Relaxed structures from a DFT study of (3-aminopropyl)triethoxysilane adsorbed on TiN(111), with a full layer of NH in the places of the next N

They can include metastable forms and reference structures, such as a clean host or a free molecule. Learned potentials proposed many of the starting structures, and made any amorphous part.

A slab (C9H42N77O22SiTi76), relaxed in r2SCAN+rVV10 with the first 76 atoms held:
227
Lattice="13.0203 0 0 -6.5102 11.2759 0 0 0 34" pbc="T T F"
O 1.713 0.198 5
O 6.853 0.791 5
O 11.992 1.385 5
O 4.112 1.978 5
O 9.251 2.572 5
O 1.371 3.165 5
O 6.51 3.759 5
O -1.371 4.352 5
O 3.769 4.946 5
O 8.909 5.539 5
O 1.028 6.133 5
O 6.168 6.726 5
O -1.713 7.319 5
O 3.426 7.913 5
O -4.454 8.506 5
O 0.685 9.1 5
O 5.825 9.693 5
O -2.056 10.287 5
O 3.084 10.88 5
Ti 3.426 0.396 5.95
Ti 8.566 0.989 5.95
Ti 0.685 1.583 5.95
Ti 5.825 2.176 5.95
Ti 10.964 2.769 5.95
Ti 3.084 3.363 5.95
Ti 8.223 3.957 5.95
Ti 0.343 4.55 5.95
Ti 5.482 5.143 5.95
Ti -2.398 5.737 5.95
Ti 2.741 6.33 5.95
Ti 7.881 6.924 5.95
Ti 0 7.517 5.95
Ti 5.14 8.111 5.95
Ti -2.741 8.704 5.95
Ti 2.398 9.298 5.95
Ti -5.482 9.891 5.95
Ti -0.343 10.485 5.95
Ti 4.797 11.078 5.95
N 0 0 7.17
N 5.14 0.594 7.17
N 10.279 1.187 7.17
N 2.398 1.78 7.17
N 7.538 2.374 7.17
N -0.343 2.967 7.17
N 4.797 3.561 7.17
N 9.937 4.154 7.17
N 2.056 4.748 7.17
N 7.195 5.341 7.17
N -0.685 5.935 7.17
N 4.454 6.528 7.17
N -3.426 7.122 7.17
N 1.713 7.715 7.17
N 6.853 8.309 7.17
N -1.028 8.902 7.17
N 4.112 9.495 7.17
N -3.769 10.089 7.17
N 1.371 10.682 7.17
Ti 1.713 0.198 8.389
Ti 6.853 0.791 8.389
Ti 11.992 1.385 8.389
Ti 4.112 1.978 8.389
Ti 9.251 2.572 8.389
Ti 1.371 3.165 8.389
Ti 6.51 3.759 8.389
Ti -1.371 4.352 8.389
Ti 3.769 4.946 8.389
Ti 8.909 5.539 8.389
Ti 1.028 6.133 8.389
Ti 6.168 6.726 8.389
Ti -1.713 7.319 8.389
Ti 3.426 7.913 8.389
Ti -4.454 8.506 8.389
Ti 0.685 9.1 8.389
Ti 5.825 9.693 8.389
Ti -2.056 10.287 8.389
Ti 3.084 10.88 8.389
N 3.427 0.396 9.61
N 8.566 0.989 9.61
N 0.687 1.582 9.609
N 5.825 2.177 9.61
N 10.964 2.77 9.609
N 3.084 3.362 9.61
N 8.223 3.957 9.61
N 0.344 4.55 9.609
N 5.483 5.143 9.61
N -2.398 5.737 9.61
N 2.742 6.331 9.609
N 7.882 6.923 9.61
N 0 7.518 9.61
N 5.14 8.111 9.609
N -2.74 8.704 9.609
N 2.399 9.299 9.61
N -5.482 9.891 9.61
N -0.342 10.485 9.609
N 4.798 11.077 9.609
Ti 0.001 0.001 10.832
Ti 5.141 0.591 10.831
Ti 10.28 1.183 10.828
Ti 2.401 1.782 10.835
Ti 7.54 2.375 10.832
Ti -0.337 2.966 10.827
Ti 4.798 3.561 10.833
Ti 9.935 4.157 10.831
Ti 2.059 4.747 10.831
Ti 7.196 5.34 10.836
Ti -0.684 5.935 10.829
Ti 4.457 6.529 10.829
Ti -3.424 7.121 10.836
Ti 1.715 7.716 10.828
Ti 6.856 8.308 10.828
Ti -1.025 8.905 10.831
Ti 4.112 9.496 10.836
Ti -3.767 10.088 10.831
Ti 1.372 10.683 10.832
N 6.852 0.791 12.049
N 11.994 1.38 12.046
N 9.246 2.571 12.045
N -1.369 4.357 12.044
N 1.027 6.134 12.045
N 6.169 6.726 12.049
N 3.426 7.913 12.049
N -4.454 8.507 12.049
N 5.826 9.694 12.05
N -2.055 10.288 12.05
N 1.713 0.198 12.05
N 4.112 1.98 12.052
N 1.371 3.165 12.053
N 6.513 3.758 12.055
N 3.77 4.944 12.05
N 8.913 5.536 12.059
N -1.712 7.316 12.053
N 0.687 9.098 12.051
N 3.085 10.879 12.054
Ti 10.965 2.765 13.244
Ti 3.428 0.396 13.28
Ti 8.57 0.986 13.28
Ti 0.686 1.582 13.287
Ti 5.824 2.178 13.279
Ti 3.079 3.366 13.292
Ti 8.227 3.957 13.302
Ti 0.343 4.549 13.28
Ti 5.48 5.142 13.282
Ti -2.393 5.736 13.309
Ti 2.744 6.335 13.274
Ti 7.884 6.925 13.279
Ti -0.002 7.514 13.283
Ti 5.146 8.108 13.277
Ti -2.739 8.711 13.277
Ti 2.398 9.296 13.289
Ti -5.48 9.89 13.279
Ti -0.345 10.486 13.282
Ti 4.797 11.079 13.295
N -0.353 2.967 14.338
N 9.945 4.149 14.346
N 4.117 9.49 14.347
N 0.001 0 14.361
N 5.141 0.595 14.356
N 10.283 1.191 14.351
N 2.398 1.779 14.359
N 7.542 2.37 14.359
N 4.796 3.561 14.357
N 2.054 4.754 14.35
N 7.194 5.342 14.357
N -0.681 5.933 14.361
N 4.456 6.528 14.353
N -3.426 7.129 14.352
N 1.714 7.712 14.357
N 6.855 8.307 14.355
N -1.028 8.904 14.352
N -3.769 10.089 14.354
N 1.369 10.683 14.355
H -0.43 2.955 15.347
H 10.047 4.003 15.345
H 5.136 0.588 15.37
H 10.275 1.281 15.362
H 2.415 1.759 15.374
H 7.508 2.299 15.37
H 4.794 3.559 15.372
H 2.04 4.822 15.362
H 7.174 5.386 15.37
H -0.58 5.893 15.374
H 4.447 6.529 15.367
H -3.427 7.179 15.364
H 1.691 7.669 15.371
H 6.857 8.308 15.37
H -1.021 8.879 15.366
H 4.133 9.458 15.359
H -3.762 10.088 15.368
H 1.341 10.679 15.368
H -6.481 11.245 15.375
H 1.053 3.424 16.58
H 8.215 3.809 16.627
H -3.296 5.765 16.919
H -0.668 1.521 16.963
H 2.612 9.676 16.998
H 8.714 0.87 17.094
H -1.072 4.344 17.057
H 4.128 10.564 17.196
O 10.015 3.178 17.355
C 8.807 3.931 17.539
N -0.253 4.745 17.505
C 0.817 3.753 17.597
C 3.181 10.312 17.681
C 9.134 5.392 17.759
H 8.218 5.986 17.827
C 8.913 0.293 18.008
C -0.675 1.69 18.049
H 1.715 4.256 17.973
H 1.443 1.895 18.435
H 8.23 3.519 18.376
H -0.554 5.013 18.437
H 7.949 0.041 18.458
H 12.434 0.694 18.5
C 0.548 2.527 18.471
Si 10.669 2.293 18.578
H 3.394 9.748 18.59
H 9.71 5.532 18.676
O 9.615 1.097 18.954
H 0.43 2.842 19.513
O 10.848 3.155 19.951
H 9.259 4.229 20.708
H 9.212 2.487 21.028
C 9.872 3.358 20.971
H -1.777 4.45 22.218
C 10.576 3.59 22.288
H 11.169 2.717 22.561
H 9.85 3.779 23.08

A slab (C9H42N77O22SiTi76), relaxed in r2SCAN+rVV10 with the first 76 atoms held:
227
Lattice="13.0203 0 0 -6.5102 11.2759 0 0 0 34" pbc="T T F"
O 1.713 0.198 5
O 6.853 0.791 5
O 11.992 1.385 5
O 4.112 1.978 5
O 9.251 2.572 5
O 1.371 3.165 5
O 6.51 3.759 5
O -1.371 4.352 5
O 3.769 4.946 5
O 8.909 5.539 5
O 1.028 6.133 5
O 6.168 6.726 5
O -1.713 7.319 5
O 3.426 7.913 5
O -4.454 8.506 5
O 0.685 9.1 5
O 5.825 9.693 5
O -2.056 10.287 5
O 3.084 10.88 5
Ti 3.426 0.396 5.95
Ti 8.566 0.989 5.95
Ti 0.685 1.583 5.95
Ti 5.825 2.176 5.95
Ti 10.964 2.769 5.95
Ti 3.084 3.363 5.95
Ti 8.223 3.957 5.95
Ti 0.343 4.55 5.95
Ti 5.482 5.143 5.95
Ti -2.398 5.737 5.95
Ti 2.741 6.33 5.95
Ti 7.881 6.924 5.95
Ti 0 7.517 5.95
Ti 5.14 8.111 5.95
Ti -2.741 8.704 5.95
Ti 2.398 9.298 5.95
Ti -5.482 9.891 5.95
Ti -0.343 10.485 5.95
Ti 4.797 11.078 5.95
N 0 0 7.17
N 5.14 0.594 7.17
N 10.279 1.187 7.17
N 2.398 1.78 7.17
N 7.538 2.374 7.17
N -0.343 2.967 7.17
N 4.797 3.561 7.17
N 9.937 4.154 7.17
N 2.056 4.748 7.17
N 7.195 5.341 7.17
N -0.685 5.935 7.17
N 4.454 6.528 7.17
N -3.426 7.122 7.17
N 1.713 7.715 7.17
N 6.853 8.309 7.17
N -1.028 8.902 7.17
N 4.112 9.495 7.17
N -3.769 10.089 7.17
N 1.371 10.682 7.17
Ti 1.713 0.198 8.389
Ti 6.853 0.791 8.389
Ti 11.992 1.385 8.389
Ti 4.112 1.978 8.389
Ti 9.251 2.572 8.389
Ti 1.371 3.165 8.389
Ti 6.51 3.759 8.389
Ti -1.371 4.352 8.389
Ti 3.769 4.946 8.389
Ti 8.909 5.539 8.389
Ti 1.028 6.133 8.389
Ti 6.168 6.726 8.389
Ti -1.713 7.319 8.389
Ti 3.426 7.913 8.389
Ti -4.454 8.506 8.389
Ti 0.685 9.1 8.389
Ti 5.825 9.693 8.389
Ti -2.056 10.287 8.389
Ti 3.084 10.88 8.389
N 3.428 0.395 9.608
N 8.567 0.99 9.609
N 0.686 1.583 9.609
N 5.826 2.177 9.609
N 10.966 2.77 9.611
N 3.084 3.364 9.611
N 8.224 3.957 9.61
N 0.344 4.55 9.611
N 5.481 5.144 9.61
N -2.397 5.736 9.61
N 2.742 6.33 9.612
N 7.881 6.924 9.609
N 0.001 7.517 9.61
N 5.139 8.11 9.61
N -2.74 8.705 9.608
N 2.4 9.298 9.609
N -5.482 9.891 9.608
N -0.342 10.486 9.609
N 4.798 11.078 9.609
Ti 0.002 0 10.831
Ti 5.14 0.596 10.832
Ti 10.28 1.185 10.831
Ti 2.403 1.779 10.829
Ti 7.541 2.374 10.832
Ti -0.338 2.966 10.833
Ti 4.801 3.561 10.832
Ti 9.94 4.155 10.833
Ti 2.056 4.75 10.836
Ti 7.195 5.341 10.83
Ti -0.681 5.932 10.838
Ti 4.456 6.528 10.838
Ti -3.421 7.123 10.826
Ti 1.718 7.715 10.83
Ti 6.852 8.31 10.828
Ti -1.027 8.906 10.826
Ti 4.114 9.496 10.833
Ti -3.768 10.089 10.831
Ti 1.371 10.682 10.828
N 1.715 0.197 12.049
N 6.854 0.789 12.049
N 11.993 1.384 12.048
N 4.112 1.977 12.049
N 9.251 2.571 12.049
N 8.913 5.538 12.046
N -1.718 7.321 12.047
N -4.452 8.508 12.044
N 0.686 9.103 12.043
N 3.086 10.882 12.049
N 1.369 3.167 12.052
N 6.509 3.76 12.052
N -1.368 4.354 12.057
N 3.77 4.949 12.055
N 1.034 6.129 12.056
N 6.165 6.726 12.051
N 3.428 7.91 12.055
N 5.826 9.692 12.051
N -2.055 10.285 12.051
Ti 3.428 0.393 13.283
Ti 8.57 0.987 13.283
Ti 0.692 1.581 13.277
Ti 5.823 2.174 13.275
Ti 10.966 2.77 13.276
Ti 3.086 3.359 13.269
Ti 8.218 3.954 13.281
Ti 0.337 4.553 13.307
Ti 5.485 5.142 13.298
Ti -2.401 5.741 13.301
Ti 2.734 6.335 13.305
Ti 7.883 6.924 13.26
Ti 0.001 7.522 13.255
Ti 5.144 8.112 13.291
Ti -2.736 8.701 13.29
Ti 2.406 9.303 13.273
Ti -5.479 9.892 13.28
Ti -0.34 10.485 13.286
Ti 4.803 11.08 13.283
N 7.538 2.371 14.347
N 9.932 4.153 14.349
N -0.688 5.942 14.346
N 6.86 8.307 14.345
N 0.003 0.001 14.355
N 5.142 0.594 14.355
N 10.282 1.189 14.357
N 2.4 1.781 14.353
N -0.342 2.961 14.356
N 4.795 3.557 14.355
N 2.055 4.747 14.369
N 7.2 5.341 14.352
N 4.457 6.528 14.365
N -3.428 7.122 14.354
N 1.711 7.724 14.351
N -1.021 8.9 14.352
N 4.115 9.498 14.355
N -3.769 10.086 14.356
N 1.373 10.681 14.357
H -0.635 6.116 15.346
H 5.14 0.585 15.37
H 10.287 1.172 15.371
H 2.408 1.766 15.368
H 7.493 2.344 15.358
H -0.348 2.881 15.367
H 4.806 3.543 15.37
H 9.93 4.102 15.36
H 2.131 4.597 15.37
H 7.295 5.42 15.359
H 4.43 6.527 15.379
H -3.543 7.129 15.363
H 1.617 7.842 15.353
H 6.925 8.299 15.356
H -1.004 8.858 15.366
H 4.114 9.498 15.37
H -3.759 10.071 15.371
H 1.372 10.664 15.371
H -6.499 11.269 15.369
H 1.401 6.17 16.485
H -2.293 5.498 16.645
H 8.158 3.813 16.74
H -0.058 4.459 16.706
H 6.205 6.783 16.784
N 0.743 6.283 17.249
H 7.772 1.403 17.323
H 7.073 9.083 17.316
H 9.612 3.053 17.402
O 8.155 6.645 17.362
H -1.894 6.958 17.495
C 8.588 3.368 17.648
C 0.172 4.992 17.633
C -2.201 5.92 17.655
C 6.801 6.976 17.682
H 1.237 6.707 18.026
C 7.77 2.178 18.093
C 6.689 8.427 18.1
H 0.87 4.36 18.203
H 6.737 2.473 18.287
H 5.645 8.689 18.285
C -1.117 5.166 18.431
Si 9.14 5.875 18.422
H 6.427 6.317 18.476
H -1.473 4.169 18.717
O 8.627 4.336 18.694
H 8.185 1.754 19.009
H 7.265 8.606 19.009
H -0.901 5.69 19.369
O 9.049 6.604 19.878
H 7.973 5.245 21.011
H 10.352 4.532 21.09
C 8.767 5.989 21.132
C -3.02 5.345 21.727
H -2.218 6.079 21.832
H 8.393 6.78 21.788
H 9.776 4.934 22.714

A slab (C9H42N77O22SiTi76), relaxed in r2SCAN+rVV10 with the first 76 atoms held:
227
Lattice="13.0203 0 0 -6.5102 11.2759 0 0 0 34" pbc="T T F"
O 1.713 0.198 5
O 6.853 0.791 5
O 11.992 1.385 5
O 4.112 1.978 5
O 9.251 2.572 5
O 1.371 3.165 5
O 6.51 3.759 5
O -1.371 4.352 5
O 3.769 4.946 5
O 8.909 5.539 5
O 1.028 6.133 5
O 6.168 6.726 5
O -1.713 7.319 5
O 3.426 7.913 5
O -4.454 8.506 5
O 0.685 9.1 5
O 5.825 9.693 5
O -2.056 10.287 5
O 3.084 10.88 5
Ti 3.426 0.396 5.95
Ti 8.566 0.989 5.95
Ti 0.685 1.583 5.95
Ti 5.825 2.176 5.95
Ti 10.964 2.769 5.95
Ti 3.084 3.363 5.95
Ti 8.223 3.957 5.95
Ti 0.343 4.55 5.95
Ti 5.482 5.143 5.95
Ti -2.398 5.737 5.95
Ti 2.741 6.33 5.95
Ti 7.881 6.924 5.95
Ti 0 7.517 5.95
Ti 5.14 8.111 5.95
Ti -2.741 8.704 5.95
Ti 2.398 9.298 5.95
Ti -5.482 9.891 5.95
Ti -0.343 10.485 5.95
Ti 4.797 11.078 5.95
N 0 0 7.17
N 5.14 0.594 7.17
N 10.279 1.187 7.17
N 2.398 1.78 7.17
N 7.538 2.374 7.17
N -0.343 2.967 7.17
N 4.797 3.561 7.17
N 9.937 4.154 7.17
N 2.056 4.748 7.17
N 7.195 5.341 7.17
N -0.685 5.935 7.17
N 4.454 6.528 7.17
N -3.426 7.122 7.17
N 1.713 7.715 7.17
N 6.853 8.309 7.17
N -1.028 8.902 7.17
N 4.112 9.495 7.17
N -3.769 10.089 7.17
N 1.371 10.682 7.17
Ti 1.713 0.198 8.389
Ti 6.853 0.791 8.389
Ti 11.992 1.385 8.389
Ti 4.112 1.978 8.389
Ti 9.251 2.572 8.389
Ti 1.371 3.165 8.389
Ti 6.51 3.759 8.389
Ti -1.371 4.352 8.389
Ti 3.769 4.946 8.389
Ti 8.909 5.539 8.389
Ti 1.028 6.133 8.389
Ti 6.168 6.726 8.389
Ti -1.713 7.319 8.389
Ti 3.426 7.913 8.389
Ti -4.454 8.506 8.389
Ti 0.685 9.1 8.389
Ti 5.825 9.693 8.389
Ti -2.056 10.287 8.389
Ti 3.084 10.88 8.389
N 3.428 0.397 9.609
N 8.566 0.989 9.608
N 0.686 1.583 9.608
N 5.825 2.177 9.61
N 10.966 2.769 9.609
N 3.085 3.364 9.61
N 8.223 3.956 9.608
N 0.343 4.552 9.609
N 5.482 5.144 9.611
N -2.397 5.737 9.608
N 2.742 6.332 9.612
N 7.881 6.924 9.609
N 0.001 7.518 9.61
N 5.14 8.111 9.611
N -2.739 8.705 9.61
N 2.399 9.297 9.611
N -5.482 9.892 9.609
N -0.343 10.485 9.61
N 4.797 11.077 9.609
Ti 0.001 0 10.832
Ti 5.139 0.596 10.832
Ti 10.28 1.188 10.83
Ti 2.401 1.78 10.83
Ti 7.538 2.372 10.833
Ti -0.34 2.967 10.825
Ti 4.799 3.563 10.833
Ti 9.938 4.154 10.825
Ti 2.057 4.747 10.833
Ti 7.198 5.34 10.832
Ti -0.682 5.938 10.836
Ti 4.457 6.529 10.835
Ti -3.421 7.122 10.826
Ti 1.712 7.715 10.835
Ti 6.854 8.31 10.832
Ti -1.024 8.902 10.835
Ti 4.114 9.495 10.834
Ti -3.765 10.092 10.827
Ti 1.372 10.683 10.83
N 1.717 0.197 12.05
N 11.992 1.387 12.047
N 9.253 2.571 12.048
N 1.371 3.167 12.047
N -1.371 4.35 12.044
N 8.912 5.539 12.043
N -4.452 8.509 12.042
N -2.058 10.29 12.05
N 3.085 10.88 12.049
N 6.853 0.792 12.05
N 4.113 1.976 12.053
N 6.509 3.757 12.052
N 3.771 4.946 12.053
N 1.027 6.136 12.057
N 6.166 6.727 12.053
N -1.712 7.321 12.054
N 3.43 7.912 12.054
N 0.684 9.096 12.054
N 5.824 9.692 12.055
Ti 3.425 0.392 13.297
Ti 8.571 0.986 13.28
Ti 0.687 1.591 13.272
Ti 5.829 2.175 13.288
Ti 10.967 2.771 13.281
Ti 3.087 3.363 13.277
Ti 8.228 3.95 13.275
Ti 0.344 4.551 13.279
Ti 5.486 5.143 13.292
Ti -2.405 5.74 13.277
Ti 2.74 6.33 13.284
Ti 7.88 6.923 13.269
Ti -0.005 7.514 13.309
Ti 5.149 8.113 13.304
Ti -2.745 8.703 13.277
Ti 2.396 9.299 13.275
Ti -5.483 9.896 13.279
Ti -0.338 10.489 13.271
Ti 4.798 11.078 13.283
N 0 0.006 14.339
N 7.203 5.341 14.339
N -0.691 5.923 14.349
N -3.434 7.122 14.35
N 5.142 0.589 14.359
N 10.282 1.187 14.355
N 2.397 1.782 14.355
N 7.543 2.373 14.354
N -0.342 2.968 14.354
N 4.798 3.56 14.359
N 9.937 4.155 14.354
N 2.057 4.744 14.352
N 4.454 6.527 14.363
N 1.716 7.716 14.362
N 6.861 8.307 14.35
N -1.029 8.903 14.36
N 4.11 9.496 14.358
N -3.77 10.085 14.361
N 1.372 10.682 14.352
H 0.01 0.077 15.348
H 7.278 5.324 15.347
H 5.144 0.591 15.374
H 10.281 1.193 15.37
H 2.397 1.799 15.369
H 7.571 2.361 15.368
H -0.337 2.976 15.369
H 4.761 3.547 15.373
H 9.957 4.157 15.369
H 2.045 4.731 15.367
H -0.772 5.829 15.358
H 4.445 6.525 15.377
H -3.43 7.152 15.364
H 1.768 7.742 15.375
H 7.019 8.303 15.354
H -1.09 9.065 15.359
H 4.071 9.499 15.372
H -3.825 10.024 15.374
H 1.368 10.683 15.367
H -0.335 7.459 16.315
H 6.028 9.758 16.586
H 6.54 3.935 16.937
H 6.429 6.439 16.857
H 1.345 0.173 16.991
H -2.411 8.873 17.077
N -0.367 7.055 17.248
H 8.092 4.633 17.421
H -3.172 6.581 17.42
H 0.57 6.724 17.447
O 7.667 8.853 17.397
C 6.592 9.793 17.523
C 7.04 4.538 17.701
H -0.17 0.643 17.786
C 6.381 5.898 17.812
C -5.875 11.179 17.777
H 5.322 5.783 18.067
C -2.243 8.437 18.07
C -0.773 8.063 18.226
H -0.17 8.985 18.173
C -3.216 7.266 18.273
H 5.918 9.493 18.335
Si 8.087 7.859 18.628
H 6.985 4.012 18.655
H -5.359 11.21 18.737
O 6.979 6.673 18.848
H -2.46 9.235 18.788
H -2.898 6.669 19.137
H -0.622 7.644 19.226
O -4.966 8.728 20.012
H 6.572 7.863 21.162
H 8.538 6.354 21.305
C 7.576 8.284 21.277
C 8.503 7.264 21.905
H 7.501 9.173 21.908
H -3.507 7.667 21.992
H 8.152 6.996 22.904

A slab (C9H42N77O22SiTi76), relaxed in r2SCAN+rVV10 with the first 76 atoms held:
227
Lattice="13.0203 0 0 -6.5102 11.2759 0 0 0 34" pbc="T T F"
O 1.713 0.198 5
O 6.853 0.791 5
O 11.992 1.385 5
O 4.112 1.978 5
O 9.251 2.572 5
O 1.371 3.165 5
O 6.51 3.759 5
O -1.371 4.352 5
O 3.769 4.946 5
O 8.909 5.539 5
O 1.028 6.133 5
O 6.168 6.726 5
O -1.713 7.319 5
O 3.426 7.913 5
O -4.454 8.506 5
O 0.685 9.1 5
O 5.825 9.693 5
O -2.056 10.287 5
O 3.084 10.88 5
Ti 3.426 0.396 5.95
Ti 8.566 0.989 5.95
Ti 0.685 1.583 5.95
Ti 5.825 2.176 5.95
Ti 10.964 2.769 5.95
Ti 3.084 3.363 5.95
Ti 8.223 3.957 5.95
Ti 0.343 4.55 5.95
Ti 5.482 5.143 5.95
Ti -2.398 5.737 5.95
Ti 2.741 6.33 5.95
Ti 7.881 6.924 5.95
Ti 0 7.517 5.95
Ti 5.14 8.111 5.95
Ti -2.741 8.704 5.95
Ti 2.398 9.298 5.95
Ti -5.482 9.891 5.95
Ti -0.343 10.485 5.95
Ti 4.797 11.078 5.95
N 0 0 7.17
N 5.14 0.594 7.17
N 10.279 1.187 7.17
N 2.398 1.78 7.17
N 7.538 2.374 7.17
N -0.343 2.967 7.17
N 4.797 3.561 7.17
N 9.937 4.154 7.17
N 2.056 4.748 7.17
N 7.195 5.341 7.17
N -0.685 5.935 7.17
N 4.454 6.528 7.17
N -3.426 7.122 7.17
N 1.713 7.715 7.17
N 6.853 8.309 7.17
N -1.028 8.902 7.17
N 4.112 9.495 7.17
N -3.769 10.089 7.17
N 1.371 10.682 7.17
Ti 1.713 0.198 8.389
Ti 6.853 0.791 8.389
Ti 11.992 1.385 8.389
Ti 4.112 1.978 8.389
Ti 9.251 2.572 8.389
Ti 1.371 3.165 8.389
Ti 6.51 3.759 8.389
Ti -1.371 4.352 8.389
Ti 3.769 4.946 8.389
Ti 8.909 5.539 8.389
Ti 1.028 6.133 8.389
Ti 6.168 6.726 8.389
Ti -1.713 7.319 8.389
Ti 3.426 7.913 8.389
Ti -4.454 8.506 8.389
Ti 0.685 9.1 8.389
Ti 5.825 9.693 8.389
Ti -2.056 10.287 8.389
Ti 3.084 10.88 8.389
N 3.426 0.395 9.609
N 8.566 0.989 9.609
N 0.686 1.582 9.609
N 5.826 2.177 9.609
N 10.965 2.77 9.609
N 3.084 3.364 9.609
N 8.224 3.957 9.609
N 0.344 4.551 9.609
N 5.483 5.144 9.609
N -2.397 5.738 9.61
N 2.742 6.33 9.61
N 7.882 6.924 9.611
N 0.001 7.517 9.611
N 5.141 8.111 9.61
N -2.741 8.703 9.61
N 2.4 9.299 9.609
N -5.481 9.89 9.61
N -0.342 10.485 9.609
N 4.798 11.077 9.61
Ti 5.14 0.595 10.827
Ti 10.279 1.184 10.826
Ti 2.4 1.784 10.83
Ti 7.541 2.372 10.83
Ti -0.339 2.969 10.829
Ti 4.798 3.56 10.831
Ti 9.937 4.157 10.831
Ti 2.057 4.748 10.834
Ti 7.196 5.34 10.829
Ti -0.682 5.934 10.833
Ti 4.456 6.528 10.829
Ti -3.424 7.121 10.84
Ti 1.717 7.716 10.83
Ti 6.857 8.31 10.835
Ti -1.025 8.903 10.828
Ti 4.115 9.495 10.834
Ti -3.767 10.086 10.833
Ti 1.371 10.683 10.834
Ti -6.507 11.275 10.83
N 1.711 0.196 12.048
N 11.995 1.382 12.042
N 4.113 1.98 12.047
N 9.25 2.568 12.046
N 6.51 3.76 12.048
N 6.167 6.724 12.047
N 3.425 7.913 12.05
N 0.686 9.099 12.048
N -2.054 10.285 12.046
N 6.856 0.793 12.051
N 1.371 3.166 12.054
N -1.368 4.355 12.051
N 3.771 4.946 12.05
N 8.911 5.538 12.053
N 1.028 6.131 12.052
N -1.713 7.319 12.054
N -4.454 8.509 12.058
N 5.829 9.694 12.054
N 3.084 10.882 12.053
Ti 3.428 0.4 13.265
Ti 8.574 0.993 13.299
Ti 0.689 1.585 13.283
Ti 5.827 2.177 13.279
Ti 10.967 2.767 13.26
Ti 3.086 3.362 13.283
Ti 8.225 3.962 13.277
Ti 0.345 4.543 13.297
Ti 5.482 5.145 13.287
Ti -2.397 5.728 13.301
Ti 2.741 6.333 13.279
Ti 7.884 6.921 13.276
Ti 0 7.521 13.276
Ti 5.135 8.111 13.273
Ti -2.742 8.705 13.291
Ti 2.399 9.299 13.284
Ti -5.483 9.887 13.302
Ti -0.346 10.488 13.275
Ti 4.801 11.078 13.284
N 5.139 0.593 14.35
N -0.343 2.961 14.348
N 9.937 4.149 14.349
N 1.368 10.682 14.347
N 0 0.005 14.36
N 10.286 1.192 14.35
N 2.403 1.775 14.351
N 7.54 2.377 14.357
N 4.799 3.56 14.356
N 2.06 4.75 14.357
N 7.194 5.343 14.355
N -0.682 5.935 14.358
N 4.456 6.53 14.356
N -3.424 7.119 14.357
N 1.712 7.717 14.356
N 6.849 8.303 14.361
N -1.026 8.905 14.356
N 4.11 9.495 14.353
N -3.762 10.093 14.353
H 0.046 0.066 15.372
H 5.126 0.6 15.364
H 10.38 1.189 15.361
H 2.392 1.747 15.366
H 7.517 2.428 15.369
H -0.468 2.918 15.355
H 4.799 3.553 15.37
H 9.958 4 15.352
H 2.111 4.751 15.37
H 7.21 5.325 15.37
H -0.646 5.974 15.37
H 4.448 6.53 15.371
H -3.437 7.117 15.372
H 1.718 7.704 15.37
H 6.752 8.144 15.358
H -1.018 8.907 15.371
H 4.131 9.519 15.367
H -3.691 10.228 15.356
H 1.326 10.637 15.357
H -5.355 9.608 16.262
H 8.591 0.961 16.596
H 0.423 4.449 16.774
H -2 5.073 16.88
H 2.334 9.792 17.087
N -5.306 9.998 17.199
H 5.645 10.2 17.157
O 11.205 3.094 17.291
C 8.899 0.607 17.586
O 10.327 0.614 17.643
H 0.519 1.163 17.703
C -1.541 4.449 17.653
C -0.051 4.714 17.722
H -4.605 9.474 17.71
H 0.81 10.425 17.736
C 1.898 10.472 17.823
H 0.138 5.773 17.917
C 6.422 9.92 17.875
H 6.176 8.907 18.23
H 8.489 1.294 18.336
Si 11.231 1.807 18.296
H 0.418 4.134 18.52
C -0.109 1.084 18.598
H -2.026 4.677 18.608
H 2.181 10.124 18.819
C 6.386 10.888 19.054
H 0.377 1.717 19.35
O 10.547 2.357 19.686
H -5.765 10.684 19.69
H 5.502 10.667 19.662
H 9.906 0.605 20.588
C 10.392 1.555 20.85
H 11.378 1.313 21.267
H 8.577 2.536 21.453
C 9.562 2.308 21.863
H 10.048 3.248 22.128
H 9.433 1.715 22.77

The free adsorbate (C9H23NO3Si), relaxed in r2SCAN+rVV10:
37
C9H23NO3Si
N 1.998 1.999 -0.955
C 3.043 0.984 -1.049
C 2.855 -0.271 -0.196
C 1.618 -1.11 -0.555
Si -0.051 -0.476 -0.05
O 0.113 0.422 1.304
C -0.869 0.63 2.317
C -0.177 0.992 3.609
O -0.687 0.366 -1.312
C -1.903 1.105 -1.185
C -1.618 2.574 -0.956
O -1.107 -1.663 0.356
C -1.873 -2.435 -0.561
C -1.063 -3.564 -1.163
H 1.789 2.189 0.019
H 1.137 1.656 -1.366
H 3.131 0.697 -2.102
H 3.996 1.448 -0.776
H 3.751 -0.892 -0.304
H 2.805 0.021 0.859
H 1.704 -2.09 -0.073
H 1.606 -1.311 -1.633
H -1.539 1.441 2.005
H -1.472 -0.275 2.436
H 0.426 1.892 3.483
H 0.479 0.181 3.93
H -0.911 1.175 4.395
H -2.512 0.697 -0.367
H -2.465 0.963 -2.112
H -1.027 2.981 -1.777
H -1.057 2.718 -0.031
H -2.55 3.137 -0.887
H -2.723 -2.834 0
H -2.27 -1.789 -1.352
H -0.242 -3.178 -1.768
H -1.694 -4.183 -1.804
H -0.645 -4.195 -0.377
